Relaxed structures from a DFT study of these cases:
- an O vacancy near the interface of amorphous Al2O3 on bixbyite In2O3(001)
- an O vacancy with added N near the interface of amorphous Al2O3 on bixbyite In2O3(001)

They can include metastable forms and reference structures, such as a clean host or a free molecule. Learned potentials proposed many of the starting structures, and made any amorphous part.

A periodic cell (Al44In48NO137, charge +2, net moment 1 μB), relaxed in r2SCAN:
230
Lattice="10.1571 0 0 0 10.1571 0 0 0 26.5713" pbc="T T T"
O 6.522 4.076 0.094
O 1.988 4.53 0.299
O 3.898 9.492 0.341
In 2.695 7.795 0.953
In 7.896 2.726 1.107
In 0.101 4.986 1.084
In 7.617 7.777 1.144
In 0.227 9.851 1.063
In 5.308 0.595 1.242
In 2.724 2.795 1.247
In 5.362 5.457 1.256
O 9.33 1.267 2.081
O 1.215 6.461 2.135
O 6.325 9.121 2.129
O 4.226 4.05 2.222
O 4.022 6.813 2.336
O 1.736 9.19 2.406
O 3.685 1.354 2.544
O 8.756 4.158 2.474
O 6.807 6.362 2.52
O 9.089 8.684 2.465
O 6.524 1.77 2.616
O 1.39 3.652 2.688
In 7.84 0.148 3.309
In 2.673 5.268 3.301
In 0.495 7.784 3.639
In 9.99 2.693 3.668
In 5.531 7.785 3.656
In 4.939 2.699 3.753
In 2.678 0.175 3.979
In 7.808 5.249 4.047
O 1.362 1.721 4.823
O 6.458 3.707 4.824
O 9.122 6.832 4.795
O 4.02 8.751 4.752
O 6.806 9.22 4.847
O 8.755 1.291 4.86
O 3.673 4.166 4.897
O 1.747 6.375 4.874
O 6.334 6.466 5.231
O 1.265 9.129 5.202
O 4.114 1.362 5.272
O 9.221 4.052 5.252
In 0.167 0.515 6.197
In 2.698 2.73 6.198
In 7.793 2.72 6.205
In 5.233 4.928 6.215
In 0.175 5.606 6.195
In 2.687 7.801 6.191
In 7.768 7.805 6.185
In 5.244 9.992 6.183
O 6.349 1.39 7.173
O 1.278 4.069 7.194
O 4.117 6.468 7.189
O 9.198 9.143 7.161
O 8.749 6.385 7.547
O 3.656 9.231 7.535
O 1.73 1.304 7.57
O 9.124 1.753 7.632
O 6.811 4.147 7.557
O 1.357 6.838 7.638
O 6.429 8.779 7.618
O 4.037 3.693 7.659
In 7.765 0.197 8.362
In 2.7 5.267 8.389
In 0.516 2.716 8.726
In 5.589 2.737 8.738
In 4.872 7.831 8.717
In 9.965 7.807 8.716
In 2.694 0.191 9.076
In 7.784 5.268 9.064
O 6.414 6.848 9.816
O 6.804 1.307 9.937
O 4.031 1.779 9.902
O 9.138 3.679 9.867
O 1.335 8.777 9.87
O 8.743 9.257 9.906
O 1.751 4.146 9.959
O 3.635 6.408 9.951
O 1.265 1.384 10.35
O 6.395 4.094 10.324
O 9.191 6.456 10.332
O 4.099 9.184 10.322
In 7.802 2.708 11.239
In 0.19 4.896 11.227
In 5.223 5.634 11.221
In 7.733 7.858 11.184
In 5.198 0.605 11.288
In 2.696 2.711 11.305
In 2.679 7.84 11.256
In 0.14 10.002 11.264
O 4.141 4.095 12.185
O 6.317 9.225 12.173
O 1.242 6.427 12.313
O 9.191 1.367 12.365
O 8.863 4.084 12.644
O 6.727 6.503 12.574
O 9.101 8.758 12.611
O 6.452 1.886 12.679
O 1.357 3.64 12.727
O 3.99 6.913 12.702
O 1.688 9.196 12.657
O 3.641 1.343 12.804
In 7.717 0.132 13.412
In 2.718 5.277 13.386
In 0.413 7.739 13.749
In 5.474 7.942 13.746
In 4.874 2.788 13.836
In 7.912 5.377 13.847
In 10.083 2.624 13.867
In 2.589 0.078 14.236
O 3.526 4.023 14.828
O 8.881 6.896 14.804
O 6.987 8.901 14.843
O 4.33 9.331 14.848
N 6.194 4.773 14.939
O 1.091 1.31 15.077
O 8.762 0.82 15.21
O 2.017 6.192 15.247
O 6.026 1.662 15.321
O 5.568 5.965 15.316
O 8.812 3.49 15.512
O 1.055 8.782 15.459
Al 7.681 2.032 15.874
Al 8.025 8.031 15.919
Al 4.928 0.369 16.032
Al 0.02 0.015 16.109
O 3.419 1.267 16.264
O 1.299 3.734 16.324
Al 2.818 4.788 16.269
Al 1.876 2.017 16.707
Al 1.403 7.045 16.726
Al 9.847 4.447 16.759
Al 5.922 4.856 16.771
O 9.095 8.961 16.994
O 9.978 6.183 17.093
O 4.488 4.027 17.194
O 7.008 7.371 17.189
O 0.655 0.943 17.537
O 7.523 4.729 17.497
O 5.647 9.844 17.469
O 7.373 1.953 17.588
O 2.621 5.927 17.66
O 1.327 8.287 18.063
O 2.326 2.756 18.438
O 9.659 3.749 18.427
Al 7.779 6.275 18.364
Al 5.851 8.195 18.482
Al 9.774 8.306 18.533
Al 4.058 3.089 18.619
Al 6.473 0.741 18.686
Al 7.957 3.226 18.661
O 4.123 7.881 18.8
Al 0.808 0.737 19.321
O 4.929 1.68 19.331
O 6.271 6.48 19.261
Al 2.613 8.63 19.264
Al 1.032 3.584 19.397
Al 3.187 6.066 19.4
O 8.927 7.029 19.496
O 6.845 9.332 19.526
O 2.476 0.183 19.71
O 6.766 3.849 19.739
O 4.165 4.468 19.712
O 9.724 9.643 19.694
O 7.661 1.471 19.993
O 1.734 4.953 20.194
O 0.335 2.174 20.267
O 2.184 7.329 20.354
Al 5.945 5.339 20.599
Al 8.182 9.87 20.709
Al 3.954 0.939 20.787
Al 6.493 2.56 20.992
O 4.373 6.26 21.191
Al 8.575 6.819 21.319
O 3.138 2.432 21.52
Al 3.775 4.179 21.498
O 5.577 1.193 21.742
Al 9.34 2.277 21.694
O 7.33 5.679 21.699
Al 1.657 6.161 21.674
O 5.489 3.939 21.847
O 7.862 8.398 21.817
O 3.754 9.491 21.777
O 10.052 6.139 22.048
O 9.124 0.552 22.07
O 7.812 2.983 22.091
Al 4 7.699 22.18
O 0.193 3.414 22.582
O 2.512 4.665 22.627
Al 1.87 2.85 22.848
O 1.486 0.967 22.926
O 2.426 7.331 22.885
Al 6.964 4.25 23.11
Al 2.935 10.147 23.206
Al 0.011 0.067 23.425
Al 6.931 8.307 23.387
Al 5.736 1.181 23.508
Al 9.968 4.977 23.455
O 5.213 7.755 23.497
O 0.121 8.56 23.95
O 6.905 10.031 24.011
O 4.102 0.941 24.112
O 6.19 2.735 24.159
O 8.438 4.679 24.189
O 6.14 5.42 24.159
O 7.962 7.377 24.442
O 1.732 3.147 24.622
O 0.9 5.861 24.578
Al 1.775 7.709 24.565
O 2.497 9.365 24.666
O 9.52 1.073 24.791
Al 4.846 6.382 24.893
Al 2.361 4.883 25.202
O 4.137 4.602 25.289
Al 7.487 5.796 25.296
Al 7.946 0.381 25.39
Al 9.454 7.789 25.407
O 3.154 6.823 25.476
Al 0.506 2.27 25.585
Al 5.298 3.289 25.577
Al 3.243 0.494 25.756
O 6.035 6.758 26.289
O 0.889 8.083 26.324
O 8.624 9.17 26.31
O 4.247 2.03 26.428
O 1.616 1.183 26.54
O 6.96 1.215 26.515
O 9.621 3.258 26.547
O 8.807 6.358 26.551

A periodic cell (Al44In48NO137, charge +2, net moment 1 μB), relaxed in r2SCAN:
230
Lattice="10.1571 0 0 0 10.1571 0 0 0 26.5713" pbc="T T T"
O 6.698 4.133 0.057
O 2.121 4.54 0.162
O 3.897 9.35 0.322
In 0.184 4.952 1.008
In 2.628 7.73 0.98
In 0.211 9.802 1.073
In 7.953 2.722 1.17
In 2.754 2.772 1.187
In 5.301 5.411 1.174
In 7.622 7.721 1.182
In 5.257 0.503 1.297
O 9.321 1.234 2.073
O 1.212 6.415 2.121
O 6.329 9.081 2.137
O 4.26 3.981 2.197
O 3.998 6.754 2.311
O 1.72 9.142 2.414
O 3.666 1.308 2.547
O 8.817 4.161 2.478
O 6.761 6.294 2.497
O 9.089 8.647 2.47
O 6.525 1.725 2.586
O 1.405 3.627 2.596
In 7.844 0.118 3.337
In 2.686 5.218 3.309
In 10.02 2.69 3.677
In 0.495 7.742 3.661
In 5.521 7.725 3.665
In 4.944 2.657 3.761
In 2.672 0.141 3.998
In 7.806 5.219 4.042
O 4.016 8.708 4.743
O 1.373 1.711 4.816
O 6.467 3.667 4.814
O 9.115 6.804 4.793
O 6.801 9.179 4.843
O 8.771 1.276 4.852
O 3.68 4.126 4.886
O 1.746 6.344 4.862
O 6.338 6.428 5.226
O 1.264 9.106 5.207
O 4.116 1.325 5.27
O 9.23 4.03 5.25
In 0.172 0.498 6.216
In 2.709 2.702 6.221
In 7.799 2.699 6.224
In 5.241 4.893 6.232
In 0.172 5.582 6.22
In 2.688 7.77 6.21
In 7.77 7.776 6.203
In 5.248 9.96 6.2
O 6.353 1.365 7.172
O 1.292 4.05 7.197
O 4.119 6.437 7.189
O 9.2 9.121 7.169
O 8.749 6.364 7.548
O 3.66 9.205 7.537
O 1.736 1.284 7.57
O 9.135 1.73 7.631
O 6.816 4.128 7.557
O 1.355 6.817 7.641
O 6.43 8.749 7.616
O 4.043 3.663 7.664
In 7.769 0.173 8.383
In 2.705 5.247 8.424
In 0.514 2.713 8.744
In 4.881 7.796 8.735
In 9.967 7.792 8.747
In 5.59 2.712 8.77
In 2.707 0.18 9.09
In 7.781 5.261 9.085
O 6.43 6.847 9.844
O 6.817 1.288 9.936
O 4.034 1.748 9.937
O 9.132 3.68 9.851
O 1.349 8.776 9.871
O 8.732 9.234 9.933
O 1.729 4.143 9.979
O 3.652 6.393 9.963
O 1.273 1.382 10.34
O 6.377 4.088 10.315
O 9.204 6.456 10.331
O 4.122 9.16 10.319
In 5.222 0.535 11.305
In 2.677 2.707 11.334
In 7.804 2.742 11.261
In 0.164 4.895 11.281
In 5.257 5.64 11.283
In 2.695 7.831 11.275
In 7.742 7.818 11.262
In 0.14 10.021 11.266
O 4.13 4.071 12.164
O 1.249 6.452 12.321
O 6.299 9.155 12.325
O 9.236 1.426 12.373
O 6.447 1.788 12.601
O 8.783 4.158 12.614
O 6.78 6.456 12.623
O 9.113 8.799 12.627
O 1.688 9.213 12.639
O 4.026 6.925 12.71
O 3.63 1.343 12.85
O 1.37 3.668 12.781
In 7.767 0.192 13.365
In 2.735 5.298 13.383
In 4.948 2.77 13.775
In 0.434 7.766 13.773
In 5.489 7.858 13.933
In 9.972 2.77 13.957
In 7.898 5.393 14.071
In 2.518 0.122 14.225
N 6.538 3.832 14.83
O 3.883 4.349 14.841
O 8.897 7.067 14.816
O 4.147 9.185 15.016
O 1.101 1.466 15.121
O 7.029 9.239 15.086
O 8.744 1.001 15.231
O 2.075 6.323 15.233
O 5.772 1.409 15.283
O 9.287 4.231 15.338
O 6.129 6.305 15.325
O 1.111 8.929 15.441
Al 8.016 8.071 15.95
Al 0.029 0.177 16.107
Al 4.653 0.313 16.113
Al 7.206 0.802 16.131
Al 5.939 4.816 16.283
Al 3.036 4.993 16.297
O 1.569 3.944 16.427
O 3.304 1.279 16.505
Al 1.654 7.36 16.657
Al 1.838 2.173 16.814
Al 0.008 4.81 16.754
O 9.094 9.108 16.945
O 4.571 4.159 17.185
O 0.087 6.548 17.219
O 7.421 4.846 17.351
O 7.095 7.609 17.369
O 5.838 10.023 17.383
O 0.566 1.119 17.569
O 7.404 1.887 17.591
O 2.958 6.264 17.595
O 1.378 8.568 17.995
Al 7.965 3.418 18.335
O 9.725 3.977 18.357
Al 7.479 6.257 18.398
Al 9.79 8.142 18.368
O 2.336 2.877 18.547
Al 5.889 8.382 18.466
Al 4.077 3.225 18.59
Al 6.482 0.873 18.819
O 4.169 8.265 18.839
O 5.928 6.493 19.191
Al 0.671 0.729 19.307
O 4.918 1.784 19.341
Al 3.746 6.429 19.281
Al 2.555 8.781 19.265
Al 1.01 3.62 19.496
O 8.753 6.945 19.454
O 6.758 9.409 19.596
O 9.676 9.525 19.644
O 6.868 3.885 19.66
O 4.156 4.587 19.719
O 2.372 0.291 19.776
O 7.64 1.428 20.126
O 2.193 7.28 20.113
O 0.204 2.198 20.229
O 1.759 4.744 20.647
Al 5.847 5.29 20.582
Al 8.183 9.867 20.696
Al 3.873 1.013 20.769
Al 6.479 2.599 20.95
O 4.381 6.405 21.153
Al 8.456 6.812 21.258
Al 1.501 6.339 21.442
O 3.035 2.431 21.52
Al 3.572 4.204 21.485
O 5.495 1.241 21.722
Al 9.271 2.297 21.68
O 7.176 5.734 21.709
O 5.397 3.946 21.778
O 7.845 8.408 21.806
O 3.696 9.501 21.756
O 9.95 6.168 21.971
O 9.119 0.555 22.073
O 7.76 3.046 22.095
Al 3.96 7.749 22.178
O 0.182 3.39 22.634
O 2.324 7.307 22.736
Al 1.873 2.794 22.938
O 1.454 0.922 22.975
Al 6.82 4.247 23.095
O 2.808 4.455 23.078
Al 2.901 10.124 23.202
Al 10.123 0.047 23.428
Al 9.878 4.979 23.397
Al 6.954 8.348 23.362
Al 5.682 1.178 23.46
O 5.21 7.842 23.482
O 0.056 8.531 23.95
O 6.882 10.053 24.001
O 4.081 0.875 24.133
O 6.156 2.721 24.124
O 8.31 4.725 24.131
O 5.908 5.358 24.25
O 0.859 5.806 24.5
O 7.858 7.341 24.461
Al 1.71 7.593 24.487
O 2.52 9.226 24.618
O 1.736 2.989 24.706
O 9.479 1.037 24.813
Al 4.905 6.681 24.871
Al 2.47 4.773 24.951
O 3.178 6.658 25.251
Al 7.891 0.407 25.398
Al 7.417 5.703 25.378
Al 9.383 7.768 25.401
Al 0.498 2.17 25.614
O 4.286 4.373 25.605
Al 5.537 3.004 25.741
Al 3.226 0.367 25.751
O 6.014 6.812 26.308
O 0.873 8.001 26.29
O 8.56 9.178 26.321
O 6.861 1.384 26.413
O 4.265 1.875 26.476
O 8.79 6.332 26.541
O 1.606 1.058 26.552
O 9.662 3.224 26.557

A periodic cell (Al44In48NO137, charge +3), relaxed in r2SCAN:
230
Lattice="10.1571 0 0 0 10.1571 0 0 0 26.5713" pbc="T T T"
O 6.67 4.131 0.045
O 2.135 4.522 0.158
O 3.914 9.38 0.309
In 0.172 4.961 1.025
In 2.656 7.746 0.957
In 7.944 2.719 1.147
In 0.217 9.799 1.071
In 2.763 2.749 1.203
In 5.313 5.424 1.199
In 7.628 7.729 1.181
In 5.293 0.523 1.267
O 9.332 1.243 2.06
O 1.226 6.419 2.102
O 6.337 9.09 2.134
O 4.254 3.988 2.192
O 4.006 6.769 2.311
O 1.736 9.143 2.4
O 3.691 1.308 2.536
O 8.81 4.164 2.46
O 6.773 6.306 2.499
O 9.098 8.654 2.468
O 6.536 1.743 2.59
O 1.403 3.64 2.576
In 7.851 0.13 3.327
In 2.694 5.23 3.3
In 0.507 7.753 3.648
In 10.02 2.694 3.66
In 5.529 7.746 3.661
In 4.957 2.668 3.756
In 2.684 0.151 3.983
In 7.817 5.233 4.036
O 4.026 8.728 4.737
O 8.779 1.29 4.843
O 1.383 1.728 4.796
O 6.474 3.689 4.81
O 1.755 6.359 4.848
O 9.126 6.817 4.785
O 6.809 9.2 4.838
O 3.687 4.143 4.875
O 9.242 4.043 5.232
O 6.349 6.449 5.22
O 1.273 9.123 5.192
O 4.122 1.343 5.262
In 0.181 0.515 6.199
In 2.717 2.72 6.205
In 7.81 2.717 6.207
In 5.249 4.918 6.216
In 0.18 5.597 6.202
In 2.697 7.792 6.192
In 7.778 7.796 6.191
In 5.257 9.983 6.187
O 6.362 1.389 7.163
O 1.297 4.066 7.185
O 4.129 6.464 7.177
O 9.207 9.142 7.15
O 6.831 4.149 7.549
O 8.762 6.383 7.541
O 3.664 9.231 7.524
O 1.741 1.302 7.557
O 9.142 1.755 7.623
O 4.056 3.692 7.645
O 1.365 6.836 7.622
O 6.44 8.777 7.61
In 7.775 0.201 8.362
In 2.716 5.27 8.392
In 0.528 2.724 8.73
In 5.608 2.744 8.743
In 4.879 7.837 8.719
In 9.979 7.812 8.717
In 2.711 0.202 9.076
In 7.795 5.276 9.07
O 6.429 6.861 9.81
O 6.821 1.321 9.933
O 4.043 1.795 9.899
O 9.152 3.691 9.867
O 3.646 6.426 9.945
O 1.347 8.788 9.861
O 8.756 9.267 9.899
O 1.758 4.161 9.954
O 1.284 1.4 10.339
O 6.407 4.108 10.323
O 9.205 6.469 10.329
O 4.112 9.201 10.315
In 7.822 2.724 11.244
In 0.201 4.912 11.238
In 5.242 5.66 11.226
In 7.74 7.876 11.186
In 5.209 0.625 11.294
In 2.712 2.734 11.309
In 2.689 7.859 11.256
In 0.149 10.026 11.255
O 4.14 4.135 12.171
O 6.324 9.244 12.175
O 1.25 6.45 12.329
O 9.215 1.388 12.367
O 6.744 6.531 12.573
O 9.104 8.784 12.605
O 1.697 9.23 12.643
O 6.473 1.897 12.675
O 1.368 3.662 12.726
O 8.877 4.102 12.659
O 4 6.947 12.702
O 3.676 1.394 12.812
In 7.724 0.16 13.412
In 2.735 5.303 13.396
In 0.408 7.775 13.739
In 4.936 2.874 13.827
In 5.475 7.97 13.756
In 10.101 2.648 13.88
In 7.915 5.4 13.86
In 2.603 0.122 14.21
O 3.497 4.012 14.832
N 6.181 4.66 14.812
O 8.888 6.914 14.822
O 6.99 8.928 14.841
O 4.338 9.399 14.862
O 1.135 1.349 15.101
O 8.795 0.855 15.199
O 6.064 1.709 15.348
O 5.59 5.922 15.252
O 2.1 6.231 15.269
O 1.073 8.813 15.439
O 8.88 3.52 15.577
Al 7.728 2.063 15.894
Al 8.021 8.058 15.918
Al 4.932 0.445 16.044
Al 0.044 0.043 16.112
Al 2.87 4.832 16.291
O 3.448 1.335 16.379
O 1.349 3.788 16.379
Al 5.947 4.771 16.63
Al 1.887 2.066 16.744
Al 1.461 7.109 16.705
Al 9.922 4.517 16.804
O 9.092 8.995 16.979
O 10.055 6.261 17.11
O 4.498 4.056 17.187
O 6.986 7.434 17.204
O 0.636 1.002 17.548
O 7.498 4.771 17.481
O 5.657 9.907 17.478
O 7.426 2.002 17.619
O 2.687 5.987 17.7
O 1.322 8.382 17.999
Al 7.656 6.298 18.378
O 2.318 2.82 18.517
O 9.697 3.875 18.508
Al 5.851 8.281 18.457
Al 9.761 8.268 18.487
Al 4.055 3.138 18.62
Al 7.987 3.324 18.646
Al 6.495 0.789 18.695
O 4.121 7.978 18.82
Al 2.568 8.697 19.208
Al 0.755 0.752 19.322
O 6.18 6.52 19.289
O 4.946 1.747 19.36
Al 3.438 6.248 19.358
Al 1.053 3.6 19.528
O 8.857 7.015 19.482
O 6.841 9.357 19.524
O 2.443 0.221 19.71
O 4.173 4.535 19.705
O 9.712 9.61 19.686
O 6.797 3.89 19.754
O 7.641 1.463 20.032
O 2.098 7.303 20.183
O 0.277 2.173 20.292
O 1.812 4.789 20.608
Al 5.865 5.31 20.59
Al 8.169 9.886 20.696
Al 3.91 0.966 20.773
Al 6.446 2.559 20.965
O 4.314 6.329 21.155
Al 8.442 6.822 21.286
O 3.058 2.415 21.501
Al 3.618 4.203 21.51
Al 1.475 6.334 21.517
O 5.527 1.187 21.741
Al 9.303 2.286 21.727
O 5.401 3.933 21.814
O 7.185 5.72 21.764
O 7.824 8.416 21.812
O 3.704 9.471 21.76
O 9.928 6.143 22
O 9.085 0.554 22.089
O 7.766 3.007 22.087
Al 3.955 7.712 22.183
O 0.202 3.399 22.642
O 2.329 7.297 22.782
O 1.446 0.907 22.937
Al 1.89 2.773 22.931
Al 6.838 4.227 23.088
O 2.792 4.45 23.067
Al 2.895 10.11 23.195
Al 10.12 0.03 23.427
Al 9.868 4.965 23.427
Al 6.936 8.324 23.379
Al 5.689 1.159 23.49
O 5.198 7.79 23.488
O 0.051 8.513 23.943
O 6.875 10.026 24.026
O 4.068 0.88 24.116
O 6.146 2.716 24.139
O 8.31 4.685 24.156
O 5.929 5.348 24.237
O 0.861 5.788 24.515
O 7.866 7.312 24.454
Al 1.706 7.618 24.522
O 2.488 9.26 24.63
O 1.748 2.968 24.699
O 9.492 1.024 24.817
Al 2.45 4.764 24.938
Al 4.875 6.62 24.899
O 3.152 6.713 25.306
Al 7.905 0.377 25.408
Al 7.418 5.69 25.391
Al 9.382 7.749 25.402
Al 0.506 2.163 25.617
O 4.237 4.475 25.589
Al 3.23 0.391 25.746
Al 5.444 3.112 25.696
O 6.018 6.796 26.305
O 0.867 7.999 26.289
O 8.574 9.149 26.318
O 4.272 1.912 26.45
O 6.907 1.32 26.458
O 9.678 3.245 26.544
O 8.79 6.318 26.548
O 1.615 1.071 26.568

A periodic cell (Al44In48NO137, charge +3), relaxed in r2SCAN:
230
Lattice="10.1571 0 0 0 10.1571 0 0 0 26.5713" pbc="T T T"
O 6.512 4.053 0.109
O 2.01 4.526 0.295
O 3.912 9.489 0.335
In 2.712 7.798 0.959
In 7.907 2.72 1.111
In 0.12 4.972 1.104
In 7.642 7.779 1.149
In 0.247 9.863 1.071
In 5.324 0.589 1.241
In 2.736 2.787 1.253
In 5.399 5.452 1.28
O 9.343 1.27 2.085
O 1.234 6.462 2.134
O 6.341 9.117 2.129
O 4.234 4.048 2.224
O 4.042 6.812 2.332
O 1.751 9.191 2.405
O 3.697 1.347 2.541
O 8.762 4.156 2.478
O 6.833 6.368 2.53
O 9.108 8.687 2.465
O 6.534 1.764 2.615
O 1.395 3.654 2.682
In 7.851 0.146 3.313
In 2.687 5.267 3.304
In 0.506 7.781 3.642
In 9.998 2.693 3.676
In 5.543 7.786 3.662
In 4.949 2.693 3.755
In 2.689 0.172 3.985
In 7.817 5.245 4.059
O 1.369 1.718 4.823
O 6.463 3.703 4.828
O 9.131 6.832 4.802
O 4.028 8.745 4.76
O 8.761 1.288 4.864
O 3.68 4.161 4.899
O 1.755 6.372 4.877
O 6.815 9.218 4.854
O 6.338 6.463 5.237
O 1.272 9.126 5.205
O 4.12 1.358 5.275
O 9.226 4.049 5.261
In 0.17 0.509 6.196
In 2.702 2.728 6.197
In 7.791 2.712 6.209
In 5.233 4.925 6.217
In 0.179 5.608 6.2
In 2.691 7.795 6.196
In 7.773 7.801 6.19
In 5.25 9.986 6.189
O 6.349 1.381 7.185
O 1.285 4.073 7.194
O 4.118 6.46 7.202
O 9.204 9.139 7.178
O 3.663 9.223 7.543
O 1.73 1.305 7.57
O 9.122 1.743 7.631
O 6.804 4.142 7.562
O 8.747 6.384 7.555
O 6.434 8.766 7.632
O 4.029 3.686 7.67
O 1.358 6.841 7.65
In 7.773 0.185 8.37
In 2.697 5.266 8.404
In 0.503 2.726 8.708
In 5.579 2.734 8.739
In 4.876 7.815 8.723
In 9.961 7.804 8.728
In 2.693 0.184 9.064
In 7.773 5.268 9.062
O 9.124 3.682 9.846
O 6.811 1.306 9.935
O 4.024 1.763 9.925
O 6.417 6.853 9.868
O 1.338 8.777 9.888
O 8.732 9.25 9.945
O 1.719 4.153 9.969
O 3.635 6.404 9.972
O 1.257 1.38 10.331
O 6.37 4.1 10.328
O 9.184 6.457 10.337
O 4.1 9.166 10.328
In 5.219 0.555 11.242
In 7.79 2.739 11.229
In 0.149 4.891 11.245
In 7.75 7.81 11.237
In 2.646 2.7 11.285
In 5.237 5.655 11.255
In 2.67 7.835 11.271
In 0.162 10.009 11.262
O 4.105 4.078 12.124
O 6.323 9.194 12.234
O 1.202 6.445 12.327
O 9.247 1.424 12.375
O 6.436 1.797 12.628
O 8.753 4.136 12.6
O 9.119 8.782 12.622
O 1.349 3.643 12.749
O 6.727 6.494 12.715
O 3.997 6.922 12.711
O 1.692 9.198 12.71
O 3.618 1.273 12.851
In 7.811 0.185 13.308
In 2.691 5.283 13.356
In 4.851 2.769 13.668
In 0.407 7.757 13.79
In 5.45 8.002 13.785
In 10.009 2.729 13.937
In 7.981 5.377 14.043
In 2.574 0.087 14.31
O 3.762 4.175 14.772
O 8.751 7.136 14.829
O 6.915 9.316 14.978
O 1.052 1.371 15.136
O 4.125 9.024 15.122
O 2.023 6.215 15.197
O 8.676 0.951 15.314
O 6.137 2.398 15.285
O 9.233 4.146 15.296
N 6.143 5.197 15.325
O 5.468 6.208 15.429
O 1.073 8.83 15.518
Al 7.021 1.016 16
Al 7.922 8.202 15.951
Al 10.124 0.105 16.141
Al 3.033 4.81 16.244
O 1.535 3.798 16.425
O 3.245 1.005 16.491
Al 6.093 3.65 16.567
Al 1.553 7.221 16.615
Al 10.121 4.677 16.713
Al 4.3 9.806 16.701
Al 1.824 2.024 16.819
O 9.06 9.027 17.004
O 5.947 0.116 17.146
O 4.463 3.81 17.225
O 0.016 6.407 17.154
O 6.913 7.514 17.24
O 7.383 4.711 17.381
O 7.106 2.195 17.525
O 2.846 6.075 17.533
O 0.569 0.97 17.603
O 1.387 8.31 18.101
O 4.192 8.724 18.198
O 9.673 3.804 18.278
Al 7.426 6.186 18.328
Al 9.77 8.055 18.392
Al 7.98 3.351 18.546
O 2.262 2.714 18.555
Al 5.874 8.194 18.579
Al 6.419 0.891 18.731
Al 3.968 3.062 18.72
Al 2.885 5.766 19.244
Al 2.694 8.687 19.213
O 6.016 6.578 19.346
Al 0.716 0.613 19.356
O 4.865 1.659 19.357
Al 0.901 3.522 19.384
O 8.729 6.894 19.383
O 6.697 9.436 19.507
O 9.663 9.448 19.647
O 6.842 3.944 19.735
O 2.403 0.16 19.814
O 4.013 4.474 19.79
O 7.676 1.498 19.915
O 1.444 5.061 20.006
O 0.235 2.117 20.229
O 2.676 7.242 20.229
Al 5.991 5.379 20.728
Al 8.172 9.832 20.666
Al 3.989 0.951 20.867
Al 6.576 2.583 20.989
Al 8.591 6.81 21.25
O 3.212 2.457 21.598
Al 3.891 4.252 21.635
O 4.558 6.107 21.581
Al 1.695 6.19 21.646
O 5.652 1.195 21.726
Al 9.368 2.238 21.715
O 7.416 5.655 21.727
O 5.584 3.877 21.84
O 7.817 8.373 21.751
O 3.828 9.476 21.782
O 9.145 0.501 22.021
O 10.095 6.205 21.99
O 7.861 2.945 22.117
Al 4.066 7.667 22.241
O 0.215 3.426 22.519
O 2.432 4.7 22.477
Al 1.878 2.848 22.822
O 2.411 7.4 22.806
O 1.503 0.957 22.895
Al 7.03 4.205 23.161
Al 2.958 10.132 23.199
Al 0.028 0.055 23.41
Al 10.011 5.002 23.406
Al 6.964 8.313 23.39
Al 5.777 1.175 23.502
O 5.245 7.801 23.577
O 0.141 8.56 23.944
O 6.961 10.039 23.992
O 4.135 0.93 24.093
O 6.229 2.726 24.17
O 8.505 4.68 24.188
O 6.198 5.412 24.158
O 8.003 7.385 24.432
O 0.945 5.881 24.528
Al 1.79 7.71 24.549
O 1.734 3.183 24.581
O 2.518 9.361 24.656
O 9.54 1.093 24.751
Al 4.892 6.372 24.89
O 4.146 4.579 25.191
Al 2.382 4.913 25.217
Al 7.538 5.812 25.289
Al 7.979 0.391 25.387
O 3.179 6.803 25.433
Al 9.484 7.801 25.415
Al 0.524 2.289 25.567
Al 5.304 3.279 25.575
Al 3.263 0.492 25.748
O 6.068 6.739 26.292
O 0.926 8.077 26.311
O 8.663 9.184 26.308
O 4.254 2.024 26.418
O 1.632 1.193 26.513
O 6.977 1.208 26.511
O 9.636 3.256 26.548
O 8.839 6.365 26.548
